Relaxed crystal structures

La4Sb3O4 (I4/mmm), relaxed in r2SCAN+rVV10:
{"group": "I4/mmm", "cell": {"a": 4.19, "c": 29.248}, "sites": [["La", "4e", 0, 0, 0.4288], ["La", "4e", 0, 0, 0.1504], ["Sb", "2a", 0, 0, 0], ["Sb", "4d", 0, 0.5, 0.25], ["O", "8g", 0, 0.5, 0.1136]]}

La3BiO2 (I4/mmm), relaxed in r2SCAN+rVV10:
{"group": "I4/mmm", "cell": {"a": 4.82, "c": 12.215}, "sites": [["La", "2a", 0, 0, 0], ["La", "4d", 0, 0.5, 0.25], ["Bi", "2b", 0, 0, 0.5], ["O", "4e", 0, 0, 0.1986]]}

La3BiO2 (C2/m), relaxed in r2SCAN+rVV10:
{"group": "C2/m", "cell": {"a": 23.207, "b": 4.243, "c": 7.182, "beta": 76.14}, "sites": [["La", "4i", 0.3132, 0, 0.0424], ["La", "4i", 0.8625, 0, 0.608], ["La", "4i", 0.4832, 0, 0.7702], ["Bi", "4i", 0.915, 0, 0.1367], ["O", "4i", 0.7908, 0, 0.9011], ["O", "4i", 0.3803, 0, 0.7238]]}

SrLaO2(O2) (Amm2), relaxed in r2SCAN+rVV10:
{"group": "Amm2", "cell": {"a": 4.344, "b": 3.97, "c": 11.386}, "sites": [["Sr", "2a", 0, 0, 0], ["La", "2b", 0.5, 0, 0.6946], ["O", "2a", 0, 0, 0.6225], ["O", "2b", 0.5, 0, 0.0893], ["O", "4c", 0.1546, 0, 0.3398]]}
